Relaxed surfaces of YNaIr4Si4 (P4/mmm)

Miller indices refer to the conventional cell with roughly a = 4.1 Å, c = 10.1 Å. A slab's termination, or an adsorbate's site, needn't be the most stable one. Unless it was free, the lattice is the bulk crystal's, which may come from another functional.

A (001) slab (8 Ir, 2 Na, 8 Si and 2 Y atoms), relaxed in RPBE:
20
Lattice="5.8229 0 0 0 5.8229 0 0 0 25.3102" pbc="T T F"
Na 2.911 0 7.765
Si 0 0 8.964
Si 2.911 2.911 8.964
Ir 1.456 1.455 10.209
Ir 4.366 1.455 10.209
Ir 1.456 4.368 10.209
Ir 4.366 4.368 10.209
Si 2.911 0 11.439
Si 0 2.911 11.428
Y 0 0 12.655
Y 2.911 2.911 12.655
Si 2.911 0 13.883
Si 0 2.911 13.871
Ir 1.455 1.456 15.101
Ir 4.368 1.456 15.101
Ir 1.455 4.366 15.101
Ir 4.368 4.366 15.101
Si 0 0 16.346
Si 2.911 2.911 16.346
Na 0 2.911 17.545

A (001) slab with CO added as an adsorbate (1 C, 8 Ir, 2 Na, 1 O, 8 Si and 2 Y atoms), relaxed in RPBE with the first 13 atoms held:
22
Lattice="5.8229 0 0 0 5.8229 0 0 0 25.3102" pbc="T T F"
Na 2.911 0 6.515
Si 0 0 7.714
Si 2.911 2.911 7.714
Ir 1.456 1.455 8.959
Ir 4.366 1.455 8.959
Ir 1.456 4.368 8.959
Ir 4.366 4.368 8.959
Si 2.911 0 10.189
Si 0 2.911 10.178
Y 0 0 11.405
Y 2.911 2.911 11.405
Si 2.911 0 12.633
Si 0 2.911 12.621
Ir 4.369 1.456 13.849
Ir 1.455 4.364 13.848
Ir 4.368 4.365 13.842
Ir 1.455 1.456 13.85
Si 2.915 2.913 15.091
Si 5.821 5.817 15.091
Na 0.009 2.901 16.377
C 4.815 4.625 18.081
O 4.259 5.42 18.693

A (001) slab with CO added as an adsorbate (1 C, 8 Ir, 2 Na, 1 O, 8 Si and 2 Y atoms), relaxed in RPBE with the first 13 atoms held:
22
Lattice="5.8229 0 0 0 5.8229 0 0 0 25.3102" pbc="T T F"
Na 2.911 0 6.515
Si 0 0 7.714
Si 2.911 2.911 7.714
Ir 1.456 1.455 8.959
Ir 4.366 1.455 8.959
Ir 1.456 4.368 8.959
Ir 4.366 4.368 8.959
Si 2.911 0 10.189
Si 0 2.911 10.178
Y 0 0 11.405
Y 2.911 2.911 11.405
Si 2.911 0 12.633
Si 0 2.911 12.621
Ir 1.452 1.455 13.844
Ir 1.452 4.368 13.843
Ir 4.37 1.457 13.852
Ir 4.37 4.366 13.852
Si 2.906 2.913 15.073
Si 0.006 5.822 15.094
Na 0.077 2.907 16.547
C 2.622 2.926 17.546
O 3.622 2.904 18.157

A (001) slab with CO added as an adsorbate (1 C, 8 Ir, 2 Na, 1 O, 8 Si and 2 Y atoms), relaxed in RPBE with the first 13 atoms held:
22
Lattice="5.8229 0 0 0 5.8229 0 0 0 25.3102" pbc="T T F"
Na 2.911 0 6.515
Si 0 0 7.714
Si 2.911 2.911 7.714
Ir 1.456 1.455 8.959
Ir 4.366 1.455 8.959
Ir 1.456 4.368 8.959
Ir 4.366 4.368 8.959
Si 2.911 0 10.189
Si 0 2.911 10.178
Y 0 0 11.405
Y 2.911 2.911 11.405
Si 2.911 0 12.633
Si 0 2.911 12.621
Ir 1.44 1.442 13.847
Ir 4.383 1.442 13.847
Ir 1.44 4.381 13.847
Ir 4.383 4.381 13.847
Si 2.911 2.911 15.026
Si 0 0 15.145
Na 0 2.911 16.36
C 0.004 0 16.969
O 0.005 0 18.16
